Relaxed point defects in Mg2PbO4 (P4122)

Each is one defect in a periodic cell, named by the atoms that it adds and removes. Nearby atoms may have rearranged, and its site needn't be the most stable one. Unless it was free, the lattice is the bulk crystal's, which may come from another functional.

O in place of one Mg atom (Mg31O65Pb16, charge -4), loosely relaxed in r2SCAN:
112
Lattice="-12.4627 0 0 0 -12.4627 0 -6.2314 -6.2314 8.8258" pbc="T T T"
Pb -3.122 -11.108 0.01
O -7.546 -9.67 0.032
Pb -3.12 -4.861 0.033
O -7.742 -3.32 0.001
O -1.533 -3.257 0.006
O -7.729 -12.544 0.137
O -7.755 -6.284 0.107
O -1.481 -6.158 0.149
O -1.652 -12.565 0.165
O -2.52 -9.052 0.159
Mg -4.422 -7.991 0.997
Mg -11.001 -7.82 0.994
Mg -10.907 -1.554 1.102
Mg -4.67 -1.604 1.101
Pb -13.658 -9.267 1.869
O -6.226 -11.062 2.144
O -6.247 -4.767 2.101
O -12.479 -4.679 2.099
O -9.223 -14.036 2.239
O -3.013 -14.03 2.236
Mg -7.667 -12.502 2.213
Mg -13.839 -12.382 2.196
O -9.181 -10.979 2.213
O -2.935 -10.935 2.188
Pb -7.565 -9.401 2.16
O -9.158 -7.78 2.223
Mg -7.608 -6.304 2.185
O -9.215 -4.748 2.183
O -2.986 -4.677 2.222
Pb -7.661 -3.165 2.199
Pb -13.894 -3.081 2.203
O -12.477 -13.961 2.324
O -6.269 -14.028 2.296
O -12.482 -10.924 2.319
O -6.159 -7.797 2.271
O -2.895 -7.642 2.276
Mg -13.848 -6.197 2.28
O -12.395 -7.618 2.432
Mg -10.863 -10.926 3.342
Mg -4.609 -10.916 3.281
Mg -10.921 -4.707 3.324
Mg -4.683 -4.677 3.4
O -14.009 -12.542 4.301
O -7.774 -12.516 4.284
O -7.711 -6.288 4.273
O -13.981 -15.468 4.398
O -10.974 -15.47 4.437
O -7.797 -15.474 4.371
Mg -12.514 -13.908 4.437
Pb -9.371 -13.918 4.443
Mg -6.22 -13.917 4.39
Pb -3.18 -13.935 4.432
O -13.947 -9.201 4.355
O -10.899 -9.242 4.447
O -7.721 -9.239 4.382
O -4.714 -9.237 4.419
Pb -15.516 -7.703 4.385
Mg -12.475 -7.687 4.428
Pb -9.326 -7.687 4.379
Mg -6.18 -7.677 4.382
O -13.941 -6.234 4.354
O -4.75 -15.433 4.463
O -10.985 -12.52 4.546
O -4.754 -12.466 4.465
O -10.922 -6.286 4.536
O -4.688 -6.31 4.521
Mg -14.012 -10.908 5.419
Mg -7.773 -10.938 5.497
Mg -14.086 -4.684 5.538
Mg -7.833 -4.695 5.477
O -6.298 -13.85 6.386
O -12.537 -14.028 6.547
O -15.799 -13.875 6.542
Mg -4.847 -12.428 6.54
O -12.427 -7.796 6.52
O -6.22 -7.727 6.494
O -6.217 -4.691 6.505
O -9.536 -14.012 6.599
Mg -11.088 -12.536 6.635
O -9.479 -10.978 6.638
O -15.71 -10.907 6.599
Pb -11.035 -9.394 6.618
Pb -4.802 -9.31 6.614
O -15.68 -7.801 6.581
O -9.473 -7.805 6.581
Mg -11.029 -6.27 6.606
Mg -4.86 -6.148 6.625
O -15.762 -4.701 6.63
O -9.515 -4.745 6.607
Pb -11.131 -15.632 6.659
O -12.449 -10.999 6.721
O -6.216 -10.91 6.723
O -12.471 -4.83 6.677
Pb -5.036 -15.5 6.952
Mg -14.025 -7.833 7.717
Mg -7.789 -7.785 7.717
Mg -14.271 -14.221 7.821
Mg -7.694 -14.052 7.826
O -16.178 -15.286 8.662
O -10.938 -12.515 8.713
O -17.212 -12.389 8.671
O -17.044 -6.333 8.655
O -10.966 -6.313 8.682
Mg -12.463 -17.429 8.823
Pb -15.575 -17.338 8.808
O -11.15 -15.902 8.789
O -6.232 -15.01 8.821
Pb -15.571 -11.093 8.788
Mg -12.462 -11.14 8.823
Mg -6.231 -11.005 8.823
O -10.952 -9.552 8.817
O -17.159 -9.489 8.812

O in place of one Mg atom (Mg31O65Pb16, charge +1, atomic moments summing to 0.9 μB), loosely relaxed in r2SCAN:
112
Lattice="-12.4627 0 0 0 -12.4627 0 -6.2314 -6.2314 8.8258" pbc="T T T"
Pb -9.3 -11.06 0.018
Mg -6.214 -11.029 0.005
O -10.969 -9.536 0.016
O -1.532 -3.269 0.004
O -7.682 -12.462 0.084
O -1.437 -9.523 0.081
O -7.728 -6.206 0.092
O -1.528 -6.226 0.115
O -1.452 -12.41 0.175
Mg -10.867 -7.83 1.124
Mg -4.678 -7.767 1.131
Mg -10.926 -1.566 1.095
Mg -4.684 -1.558 1.078
O -8.998 -10.95 2.111
O -6.153 -10.943 2.083
O -12.487 -4.749 2.094
O -6.241 -4.729 2.081
O -9.216 -13.978 2.216
O -3.006 -14.012 2.214
Mg -13.977 -12.582 2.228
Mg -7.58 -12.435 2.178
O -2.866 -10.945 2.216
Pb -13.929 -9.279 2.247
Pb -7.608 -9.337 2.203
O -9.179 -7.722 2.211
O -2.986 -7.73 2.236
Mg -13.897 -6.226 2.208
Mg -7.647 -6.237 2.197
O -9.193 -4.681 2.185
O -2.989 -4.725 2.184
Pb -13.906 -3.17 2.202
Pb -7.62 -3.117 2.168
O -12.529 -14.024 2.307
O -6.241 -13.973 2.317
O -12.487 -7.759 2.312
O -6.236 -7.722 2.328
O -12.328 -11.254 2.447
O -11.268 -11.273 3.316
Mg -4.645 -10.896 3.335
Mg -4.683 -4.684 3.311
Mg -10.893 -4.646 3.282
O -11.246 -12.34 4.19
O -14.025 -12.53 4.31
O -7.762 -12.488 4.304
O -13.975 -6.24 4.302
O -7.723 -6.237 4.291
O -14.012 -15.47 4.407
O -4.728 -15.451 4.434
O -7.728 -15.446 4.382
O -10.947 -15.332 4.401
Mg -12.581 -13.977 4.39
Pb -9.281 -13.93 4.369
Mg -6.226 -13.893 4.41
Pb -3.17 -13.91 4.419
O -13.975 -9.214 4.4
O -7.719 -9.179 4.407
O -4.68 -9.195 4.432
Mg -12.436 -7.576 4.44
Pb -9.334 -7.611 4.416
Mg -6.237 -7.646 4.422
O -4.745 -12.487 4.525
O -10.954 -8.996 4.507
Pb -15.58 -7.623 4.453
O -10.939 -6.153 4.535
O -4.728 -6.243 4.54
Mg -14.029 -10.927 5.52
Mg -7.833 -10.868 5.491
Mg -14.024 -4.685 5.544
Mg -7.769 -4.677 5.485
O -12.411 -13.913 6.442
O -6.227 -13.989 6.503
O -9.525 -13.9 6.535
O -12.463 -7.679 6.533
O -6.208 -7.729 6.528
O -9.448 -17.09 6.633
Pb -11.052 -15.557 6.627
Pb -4.813 -15.58 6.643
O -15.73 -13.998 6.615
Mg -4.837 -12.468 6.62
O -15.742 -10.951 6.627
O -9.536 -10.967 6.601
Pb -4.846 -9.36 6.622
Pb -11.064 -9.301 6.602
O -15.728 -7.76 6.626
Mg -11.027 -6.213 6.614
Mg -4.801 -6.242 6.63
O -12.418 -17.157 6.729
O -6.21 -17.194 6.708
Mg -11.064 -12.43 6.725
O -12.441 -10.954 6.716
O -6.243 -10.972 6.725
O -9.467 -7.689 6.65
O -15.725 -4.716 6.651
Mg -14.008 -14.013 7.708
Mg -7.78 -14.007 7.72
Mg -14.023 -7.794 7.724
Mg -7.785 -7.779 7.736
Mg -6.201 -17.295 8.715
O -17.2 -12.473 8.718
O -10.962 -12.44 8.734
O -17.186 -6.206 8.729
O -10.925 -6.185 8.716
Pb -9.325 -17.281 8.814
O -13.917 -15.696 8.793
O -10.858 -15.678 8.809
Pb -15.591 -11.074 8.82
Mg -6.235 -11.071 8.823
Mg -12.472 -11.031 8.815
Pb -9.352 -11.042 8.8
O -17.184 -9.51 8.814
O -13.988 -9.498 8.821
O -10.947 -9.489 8.793

O in place of one Mg atom (Mg31O65Pb16, charge -1, atomic moments summing to 0.9 μB), loosely relaxed in r2SCAN:
112
Lattice="-12.4627 0 0 0 -12.4627 0 -6.2314 -6.2314 8.8258" pbc="T T T"
Mg -6.252 -11.046 0.006
O -7.777 -9.514 0.037
O -10.793 -9.366 0.036
O -1.72 -9.327 0.001
Pb -9.328 -4.811 0.009
Mg -6.214 -4.798 0.01
Pb -3.106 -4.777 0.001
O -7.738 -3.25 0.024
O -4.704 -3.226 0.002
O -7.74 -12.434 0.149
Pb -9.454 -11.099 0.099
O -7.72 -6.198 0.129
O -1.495 -6.163 0.107
O -1.719 -0.209 0.271
Mg -4.624 -7.788 1.096
Mg -10.861 -7.724 1.139
Mg -10.889 -1.595 1.123
Mg -4.643 -1.507 1.097
O -6.231 -10.971 2.115
Pb -13.75 -9.359 2.113
O -12.481 -4.695 2.09
O -6.231 -4.717 2.116
O -9.186 -13.993 2.247
Mg -7.624 -12.46 2.231
O -2.933 -10.923 2.169
Pb -7.603 -9.346 2.198
O -9.167 -7.735 2.226
O -2.921 -7.739 2.194
Mg -13.87 -6.213 2.206
Mg -7.621 -6.232 2.208
O -9.196 -4.694 2.215
O -2.969 -4.678 2.2
Pb -13.872 -3.08 2.198
Pb -7.622 -3.109 2.216
O -12.458 -13.968 2.348
O -6.221 -13.974 2.343
O -2.988 -13.995 2.261
Mg -13.804 -12.401 2.252
O -12.457 -10.951 2.327
O -9.176 -10.945 2.27
O -12.443 -7.683 2.314
O -6.215 -7.729 2.307
Mg -4.622 -10.928 3.281
Mg -10.923 -4.648 3.316
Mg -10.859 -10.879 3.388
Mg -4.658 -4.672 3.354
O -13.982 -12.494 4.332
O -7.722 -12.5 4.337
O -7.726 -6.26 4.276
O -13.962 -6.228 4.3
O -13.994 -15.436 4.416
O -10.961 -15.415 4.435
O -7.772 -15.441 4.419
Pb -15.581 -13.89 4.447
Mg -12.471 -13.864 4.428
Pb -9.357 -13.867 4.431
Mg -6.224 -13.909 4.447
O -13.944 -9.186 4.367
O -10.922 -9.168 4.449
O -7.735 -9.198 4.393
O -4.683 -9.24 4.386
Mg -6.192 -7.651 4.399
Pb -3.076 -7.686 4.357
Mg -12.462 -7.628 4.408
Pb -9.337 -7.637 4.406
O -4.73 -15.465 4.533
O -4.726 -12.496 4.534
O -4.67 -6.284 4.513
O -10.945 -6.232 4.516
O -10.956 -12.476 4.557
Mg -7.984 -4.693 5.429
Mg -13.991 -10.878 5.484
Mg -7.771 -10.891 5.513
Mg -14.08 -4.673 5.529
O -6.221 -13.987 6.546
O -12.483 -13.927 6.528
O -6.135 -7.799 6.462
O -12.442 -7.713 6.519
O -6.172 -4.904 6.469
Pb -11.136 -15.551 6.643
O -15.716 -13.952 6.635
O -9.527 -13.956 6.609
Mg -4.804 -12.462 6.627
Mg -11.047 -12.437 6.632
O -15.69 -10.953 6.626
O -9.48 -10.909 6.628
Pb -4.77 -9.384 6.58
Pb -11.044 -9.312 6.641
O -15.653 -7.809 6.553
O -9.476 -7.728 6.591
Mg -4.693 -6.33 6.644
Mg -11.075 -6.194 6.62
O -9.628 -4.653 6.589
O -15.784 -17.161 6.667
O -12.51 -17.181 6.733
O -6.195 -10.972 6.723
O -12.432 -10.928 6.737
Pb -4.799 -15.544 6.766
O -7.265 -5.44 7.25
Mg -7.722 -7.733 7.637
Mg -7.841 -13.948 7.712
Mg -14.024 -7.762 7.743
Mg -14.042 -14.029 7.768
O -17.177 -12.42 8.717
O -10.938 -12.416 8.722
O -17.039 -6.402 8.651
O -10.939 -6.163 8.706
Pb -9.296 -17.228 8.794
O -10.999 -15.705 8.815
Mg -18.682 -11.016 8.82
O -17.148 -9.512 8.802
O -7.735 -9.462 8.82

O in place of one Mg atom (Mg31O65Pb16, charge -3, atomic moments summing to 0.9 μB), loosely relaxed in r2SCAN:
112
Lattice="-12.4627 0 0 0 -12.4627 0 -6.2314 -6.2314 8.8258" pbc="T T T"
Pb -3.072 -11.128 0.004
O -7.633 -9.603 0.006
Pb -3.114 -4.86 0.021
O -7.75 -3.301 0.003
O -1.529 -3.274 0.01
O -7.726 -12.506 0.124
O -2.269 -9.16 0.086
O -7.743 -6.259 0.105
O -1.48 -6.177 0.135
O -1.643 -0.148 0.178
Mg -4.558 -7.908 1.057
Mg -11.015 -7.786 1.057
Mg -10.91 -1.577 1.108
Mg -4.662 -1.587 1.1
Pb -13.729 -9.331 2.006
O -6.245 -11.012 2.12
Pb -7.625 -9.378 2.147
O -6.253 -4.753 2.1
O -12.482 -4.7 2.103
O -9.213 -14.024 2.23
O -3.004 -14.037 2.249
Mg -7.651 -12.487 2.206
Mg -13.823 -12.42 2.196
O -9.186 -10.984 2.213
O -2.936 -10.952 2.194
O -9.2 -7.76 2.218
O -2.932 -7.7 2.245
Mg -7.633 -6.279 2.191
O -9.216 -4.736 2.186
O -2.986 -4.699 2.213
Pb -13.889 -3.098 2.212
Pb -7.654 -3.145 2.199
O -12.467 -13.987 2.337
O -6.257 -14.007 2.298
O -12.486 -10.951 2.344
O -6.209 -7.775 2.277
Mg -13.872 -6.215 2.258
O -12.448 -7.651 2.427
Mg -4.63 -10.912 3.273
Mg -10.922 -4.693 3.33
Mg -10.86 -10.919 3.352
Mg -4.687 -4.681 3.38
O -13.988 -12.545 4.317
O -7.75 -12.503 4.283
O -7.731 -6.281 4.272
O -13.967 -6.235 4.346
O -13.975 -15.47 4.407
O -7.782 -15.46 4.37
Mg -12.485 -13.912 4.435
Pb -9.347 -13.901 4.433
Mg -6.209 -13.902 4.383
Pb -3.148 -13.924 4.444
O -13.968 -9.204 4.362
O -10.912 -9.226 4.45
O -7.75 -9.23 4.369
O -4.72 -9.237 4.412
Pb -15.544 -7.693 4.374
Mg -12.488 -7.669 4.436
Pb -9.345 -7.667 4.384
Mg -6.21 -7.681 4.382
O -10.946 -15.46 4.45
O -4.726 -15.437 4.454
O -10.963 -12.514 4.546
O -4.729 -12.47 4.474
O -10.945 -6.274 4.537
O -4.708 -6.314 4.503
Mg -14.007 -10.911 5.437
Mg -7.772 -10.924 5.491
Mg -14.067 -4.68 5.548
Mg -7.834 -4.689 5.469
O -6.248 -13.88 6.391
O -12.484 -14.006 6.539
O -12.439 -7.775 6.519
O -6.228 -7.756 6.479
O -6.211 -4.72 6.484
O -9.496 -13.991 6.599
O -15.763 -13.934 6.575
Mg -11.062 -12.51 6.628
Mg -4.823 -12.447 6.561
O -9.479 -10.965 6.634
O -15.708 -10.929 6.607
Pb -11.045 -9.377 6.623
Pb -4.807 -9.333 6.609
O -15.691 -7.808 6.569
O -9.483 -7.795 6.588
Mg -11.044 -6.255 6.614
Mg -4.875 -6.189 6.624
O -9.507 -4.752 6.609
O -15.762 -4.718 6.627
Pb -11.07 -15.611 6.673
O -12.443 -10.985 6.721
O -6.213 -10.933 6.72
O -12.451 -4.781 6.702
Pb -4.972 -15.56 6.81
Mg -14.033 -7.818 7.718
Mg -7.785 -7.808 7.711
Mg -14.133 -14.136 7.76
Mg -7.681 -14.015 7.76
O -17.052 -6.379 8.641
O -16.435 -15.4 8.733
O -10.95 -12.489 8.715
O -17.214 -12.408 8.685
O -10.968 -6.272 8.696
Pb -15.621 -17.363 8.818
Mg -12.464 -17.356 8.823
O -11.065 -15.837 8.813
O -6.235 -15.14 8.823
Pb -15.577 -11.091 8.799
Mg -12.463 -11.101 8.823
Mg -6.231 -11.016 8.824
O -17.163 -9.507 8.811
O -10.943 -9.534 8.818

O in place of one Pb atom (Mg32O65Pb15, charge -2), loosely relaxed in r2SCAN:
112
Lattice="-12.4627 0 0 0 -12.4627 0 -6.2314 -6.2314 8.8258" pbc="T T T"
O -9.35 -11.708 0.006
Mg -12.313 -10.976 0.023
O -1.557 -9.507 0.013
O -11.098 -9.375 0.026
Mg -6.232 -4.792 0.018
Pb -3.116 -4.844 0
O -4.708 -3.256 0.003
O -7.763 -3.237 0.022
O -8.107 -12.517 0.119
O -1.436 -12.434 0.112
O -7.73 -6.168 0.12
O -1.487 -6.211 0.1
Mg -10.928 -7.768 1.081
Mg -4.75 -7.82 1.105
Mg -4.699 -1.539 1.113
Mg -10.816 -1.608 1.161
O -6.305 -10.996 2.038
O -12.466 -10.966 2.113
Pb -7.826 -9.393 2.051
O -12.464 -4.706 2.088
O -6.232 -4.713 2.117
O -2.961 -13.968 2.183
Mg -13.861 -12.453 2.203
O -2.974 -10.957 2.187
Pb -13.862 -9.347 2.172
O -2.986 -7.758 2.167
O -9.269 -7.661 2.225
Mg -13.866 -6.22 2.195
Mg -7.647 -6.24 2.218
O -9.203 -4.676 2.198
O -2.956 -4.7 2.19
Pb -13.861 -3.094 2.185
Pb -7.624 -3.109 2.243
O -12.444 -13.955 2.285
O -9.199 -14.01 2.301
O -6.303 -13.922 2.285
Mg -7.769 -12.39 2.283
O -6.332 -7.789 2.298
O -12.496 -7.721 2.322
O -9.119 -10.923 2.625
Mg -4.738 -10.913 3.243
Mg -10.891 -10.882 3.346
Mg -10.889 -4.675 3.33
Mg -4.639 -4.639 3.378
O -13.962 -12.484 4.284
Pb -3.138 -7.641 4.344
O -13.965 -6.261 4.267
O -7.742 -6.217 4.316
O -7.744 -15.459 4.435
O -13.938 -15.404 4.356
O -10.932 -15.436 4.446
O -4.715 -15.364 4.387
Mg -12.454 -13.876 4.409
Pb -3.127 -13.871 4.412
O -7.688 -12.55 4.405
O -13.997 -9.207 4.373
O -4.722 -9.227 4.382
O -7.751 -9.132 4.432
Mg -6.267 -7.682 4.362
Mg -12.475 -7.645 4.41
Pb -9.333 -7.637 4.406
O -4.778 -6.319 4.414
Pb -9.328 -13.871 4.477
Mg -6.199 -13.914 4.458
O -4.721 -12.454 4.504
O -10.989 -9.17 4.465
O -10.965 -6.255 4.536
O -10.965 -12.492 4.552
Mg -7.824 -10.871 5.443
Mg -14.04 -10.907 5.492
Mg -14.037 -4.654 5.475
Mg -7.73 -4.68 5.58
O -15.808 -4.693 6.199
O -12.433 -13.951 6.496
O -6.134 -14.021 6.522
O -15.729 -7.782 6.518
O -12.486 -7.723 6.533
O -6.164 -7.69 6.532
Mg -4.695 -6.16 6.536
Pb -11.069 -15.579 6.648
O -15.658 -13.894 6.594
Mg -11.063 -12.451 6.624
Mg -4.819 -12.472 6.603
O -15.726 -10.906 6.625
O -9.508 -10.927 6.633
Pb -11.075 -9.327 6.64
Pb -4.843 -9.34 6.574
O -9.507 -7.74 6.636
Mg -11.069 -6.221 6.618
O -9.494 -4.724 6.635
O -9.481 -13.99 6.652
O -12.466 -10.94 6.734
O -6.233 -10.945 6.707
O -12.463 -4.735 6.707
O -6.159 -17.227 6.782
Pb -17.102 -15.623 6.772
Mg -7.716 -14.051 7.714
Mg -13.999 -13.999 7.739
Mg -14.113 -7.838 7.659
Mg -7.767 -7.769 7.705
O -17.197 -12.397 8.701
O -10.978 -12.44 8.72
O -16.822 -6.288 8.697
O -11.031 -6.201 8.709
Pb -9.348 -17.315 8.822
Mg -12.613 -17.203 8.795
O -10.907 -15.739 8.809
O -13.828 -15.602 8.8
Pb -15.577 -11.04 8.823
Mg -6.233 -11.024 8.804
O -17.164 -9.469 8.799
O -7.755 -9.485 8.819

O in place of one Pb atom (Mg32O65Pb15, charge -4), loosely relaxed in r2SCAN:
112
Lattice="-12.4627 0 0 0 -12.4627 0 -6.2314 -6.2314 8.8258" pbc="T T T"
O -1.587 -9.447 0.04
Pb -9.375 -4.82 0
Mg -6.254 -4.781 -0.001
Pb -3.134 -4.789 0.012
Mg -0.016 -4.787 0.005
O -1.534 -3.231 0.026
Mg -12.297 -11.102 0.064
O -11.163 -9.379 0.069
O -7.74 -6.169 0.111
O -1.522 -6.182 0.12
O -1.55 -12.407 0.161
O -7.283 -0.511 0.416
Mg -10.962 -7.771 1.099
Mg -4.755 -7.791 1.109
Mg -10.916 -1.527 1.089
Mg -4.777 -1.466 1.081
Pb -7.801 -9.381 2.002
O -6.273 -10.944 2.056
O -12.501 -4.706 2.113
O -6.253 -4.695 2.102
O -3.017 -13.974 2.216
Mg -13.915 -12.442 2.221
O -12.517 -10.957 2.166
O -2.997 -10.921 2.223
Pb -13.886 -9.337 2.193
O -9.275 -7.662 2.198
O -3.003 -7.725 2.197
Mg -13.907 -6.208 2.226
Mg -7.656 -6.221 2.209
O -9.212 -4.67 2.196
O -2.994 -4.689 2.207
Pb -13.899 -3.088 2.236
Pb -7.642 -3.063 2.191
O -9.236 -13.995 2.257
Mg -7.705 -12.385 2.275
O -6.33 -7.753 2.298
O -12.525 -7.697 2.339
O -12.506 -13.961 2.353
O -6.22 -13.991 2.442
O -9.135 -10.951 2.42
Mg -10.866 -10.884 3.269
Mg -4.734 -10.899 3.273
Mg -10.902 -4.648 3.325
Mg -4.689 -4.63 3.391
O -14.006 -12.484 4.315
Mg -6.268 -7.689 4.349
O -13.985 -6.242 4.306
O -7.752 -6.216 4.29
O -13.983 -15.424 4.419
O -10.951 -15.406 4.426
O -7.784 -15.442 4.407
Mg -12.477 -13.855 4.421
Pb -9.352 -13.864 4.43
Pb -3.166 -13.889 4.44
O -7.715 -12.518 4.387
O -14.001 -9.187 4.394
O -10.967 -9.183 4.419
O -7.781 -9.172 4.36
O -4.727 -9.229 4.397
Mg -12.477 -7.626 4.406
Pb -9.327 -7.648 4.389
Pb -3.161 -7.627 4.384
O -4.788 -6.3 4.441
O -4.726 -15.395 4.461
Mg -6.228 -13.935 4.498
O -10.963 -12.457 4.525
O -4.748 -12.454 4.532
O -10.949 -6.249 4.505
Mg -14.06 -10.89 5.502
Mg -7.815 -10.857 5.461
Mg -7.754 -4.658 5.539
Mg -14.073 -4.692 5.604
O -15.842 -4.717 6.338
O -6.262 -7.77 6.41
O -6.168 -13.999 6.541
O -12.424 -13.904 6.482
O -15.748 -7.838 6.54
O -12.444 -7.718 6.475
O -12.381 -17.15 6.643
Pb -11.048 -15.534 6.64
O -15.689 -13.903 6.627
O -9.477 -13.938 6.625
Mg -4.838 -12.474 6.624
Mg -11.047 -12.423 6.604
O -15.752 -10.931 6.627
O -9.504 -10.908 6.635
Pb -11.056 -9.306 6.608
Pb -4.872 -9.337 6.604
O -9.472 -7.736 6.612
Mg -11.023 -6.193 6.594
O -9.476 -4.674 6.6
O -6.258 -10.957 6.729
O -12.458 -10.925 6.717
Mg -17.208 -6.195 6.734
O -6.235 -17.183 6.755
Pb -17.165 -15.644 6.815
Mg -13.992 -13.97 7.711
Mg -7.74 -14.024 7.729
Mg -14.074 -7.786 7.669
Mg -7.709 -7.708 7.747
O -14.298 -5.917 8.205
O -17.447 -6.443 8.647
Mg -12.665 -17.308 8.735
O -17.227 -12.415 8.721
O -10.979 -12.408 8.713
O -10.947 -6.157 8.659
Pb -9.352 -17.251 8.821
O -10.867 -15.667 8.795
O -13.721 -15.542 8.767
O -17.195 -9.519 8.819
O -14.016 -9.521 8.81
O -10.967 -9.454 8.812

O in place of one Pb atom (Mg32O65Pb15, charge -1, atomic moments summing to 0.9 μB), loosely relaxed in r2SCAN:
112
Lattice="-12.4627 0 0 0 -12.4627 0 -6.2314 -6.2314 8.8258" pbc="T T T"
Mg -12.382 -10.921 0.022
O -1.562 -9.498 0.017
O -11.098 -9.38 0.034
Pb -9.346 -4.827 0
Mg -6.233 -4.795 0.009
O -1.525 -3.253 0.004
O -7.768 -3.239 0.022
O -8.15 -12.503 0.075
O -1.436 -12.426 0.109
O -7.727 -6.176 0.116
O -1.489 -6.208 0.107
Mg -10.936 -7.768 1.092
Mg -4.739 -7.806 1.098
Mg -4.691 -1.543 1.103
Mg -10.822 -1.661 1.197
O -6.311 -10.989 2.036
Pb -7.808 -9.372 2.035
O -12.479 -10.962 2.104
O -12.467 -4.706 2.094
O -6.236 -4.713 2.106
O -2.966 -13.972 2.193
Mg -13.864 -12.455 2.203
O -2.978 -10.955 2.188
Pb -13.872 -9.34 2.189
O -2.991 -7.753 2.177
O -9.259 -7.672 2.219
Mg -13.872 -6.217 2.201
Mg -7.645 -6.235 2.213
O -9.204 -4.675 2.198
O -2.962 -4.699 2.189
Pb -13.867 -3.1 2.196
Pb -7.625 -3.116 2.244
O -12.449 -13.957 2.291
O -9.18 -13.997 2.283
O -6.291 -13.93 2.287
Mg -7.729 -12.399 2.307
O -6.316 -7.775 2.3
O -12.504 -7.719 2.33
O -9.171 -10.967 2.424
Mg -4.736 -10.912 3.249
Mg -10.9 -10.887 3.32
Mg -10.893 -4.679 3.33
Mg -4.653 -4.639 3.337
O -13.962 -12.486 4.285
Pb -3.135 -7.639 4.346
O -13.976 -6.251 4.283
O -7.737 -6.229 4.316
O -13.953 -15.414 4.374
O -10.925 -15.433 4.436
O -7.737 -15.448 4.434
O -4.69 -15.409 4.442
Mg -12.451 -13.874 4.408
Pb -3.125 -13.872 4.417
O -7.701 -12.515 4.382
O -14.004 -9.204 4.387
O -10.975 -9.179 4.444
O -7.773 -9.174 4.379
O -4.728 -9.216 4.387
Mg -6.263 -7.683 4.359
Mg -12.478 -7.642 4.411
Pb -9.338 -7.638 4.404
O -4.761 -6.284 4.438
Pb -9.326 -13.87 4.472
Mg -6.203 -13.916 4.46
O -10.952 -12.484 4.536
O -4.727 -12.465 4.503
O -10.967 -6.256 4.536
Mg -14.035 -10.912 5.493
Mg -7.814 -10.869 5.482
Mg -14.026 -4.657 5.501
Mg -7.728 -4.68 5.573
O -15.756 -4.735 6.403
O -12.424 -13.952 6.488
O -6.152 -14.006 6.52
O -15.75 -7.768 6.535
O -12.48 -7.724 6.527
O -6.175 -7.697 6.53
Mg -4.736 -6.169 6.512
Pb -11.056 -15.575 6.637
O -9.477 -13.986 6.641
O -15.67 -13.905 6.601
Mg -4.823 -12.467 6.607
Mg -11.057 -12.449 6.618
O -15.725 -10.906 6.625
O -9.505 -10.927 6.632
Pb -11.062 -9.328 6.622
Pb -4.846 -9.348 6.579
O -9.5 -7.74 6.627
Mg -11.065 -6.223 6.619
O -9.486 -4.722 6.632
O -12.45 -17.194 6.719
O -12.461 -10.937 6.73
O -6.232 -10.946 6.717
O -6.152 -17.221 6.786
Pb -17.124 -15.601 6.785
Mg -14.106 -7.891 7.621
Mg -13.991 -13.998 7.728
Mg -7.73 -14.038 7.721
Mg -7.774 -7.773 7.716
O -17.202 -12.405 8.704
O -10.977 -12.437 8.713
O -16.778 -6.273 8.741
O -11.031 -6.194 8.714
O -15.58 -17.947 8.818
Pb -9.35 -17.309 8.82
Mg -12.545 -17.149 8.8
O -10.901 -15.729 8.807
O -13.827 -15.608 8.788
Pb -9.347 -11.074 8.823
Mg -6.234 -11.026 8.813
O -17.158 -9.473 8.799
O -10.941 -9.486 8.816
